Relaxed structures: F-43m BeTe(110) on F-43m CdS(110)

1 cell of BeTe(110) on 1 of CdS(110), with [1-10] along [1-10]; the film is strained by +3.9% and +3.9% in the plane and −1.4% along its normal. The learned potential PET-MAD placed the film on the substrate, for up to three pairs of terminations. DFT then relaxed up to 6 Å on each side of the interface, with the rest of the substrate held and the rest of the film rigid, and the same atoms of each slab alone.

The interface (10 Be, 11 Cd, 11 S and 10 Te atoms), relaxed in r2SCAN+rVV10:
42
Lattice="4.1451 0 0 0 5.862 0 0 0 53.76" pbc="T T F"
S 2.08 1.59 6.638
Cd 0.007 0.443 7.287
Cd 2.078 2.965 8.735
S 0.005 4.418 8.904
S 2.076 1.511 10.876
Cd 0.003 0.048 10.97
Cd 2.072 2.931 12.98
S 0 4.396 12.98
Cd 0 0 15.053
S 2.072 1.466 15.053
Cd 2.072 2.931 17.125
S 0 4.396 17.125
Cd 0 0 19.198
S 2.072 1.466 19.198
Cd 2.072 2.931 21.27
S 0 4.396 21.27
Cd 4.143 0.031 23.308
S 2.071 1.485 23.355
S 4.141 4.403 25.348
Cd 2.069 2.952 25.44
S 2.068 1.455 27.514
Cd 4.14 5.82 27.455
Be 2.066 2.496 29.311
Te 4.139 3.898 29.47
Te 2.066 0.993 31.312
Be 4.138 5.422 31.381
Be 2.064 2.488 33.293
Te 4.136 3.927 33.325
Te 2.065 1.003 35.269
Be 4.136 5.421 35.27
Be 2.064 2.49 37.237
Te 4.137 3.934 37.236
Te 2.065 1.003 39.204
Be 4.136 5.421 39.205
Be 2.064 2.49 41.172
Te 4.137 3.934 41.171
Te 2.067 1.012 43.132
Be 4.138 5.43 43.123
Be 2.066 2.488 45.139
Te 4.14 3.92 45.094
Be 4.139 5.833 46.535
Te 2.068 1.07 47.137

The strained slab of F-43m BeTe(110) alone (10 Be and 10 Te atoms), relaxed in r2SCAN+rVV10:
20
Lattice="4.1451 0 0 0 5.862 0 0 0 32" pbc="T T F"
Te 4.137 4.004 7.082
Be 2.063 2.906 7.685
Te 2.064 0.993 9.126
Be 4.135 5.422 9.082
Be 2.061 2.502 11.099
Te 4.136 3.946 11.089
Te 2.061 1.005 13.049
Be 4.133 5.423 13.05
Be 2.06 2.492 15.018
Te 4.133 3.936 15.017
Te 2.061 1.005 16.984
Be 4.133 5.423 16.985
Be 2.06 2.492 18.952
Te 4.133 3.936 18.951
Te 2.063 1.014 20.913
Be 4.134 5.432 20.903
Be 2.063 2.49 22.919
Te 4.136 3.922 22.875
Be 4.135 5.835 24.316
Te 2.065 1.072 24.918
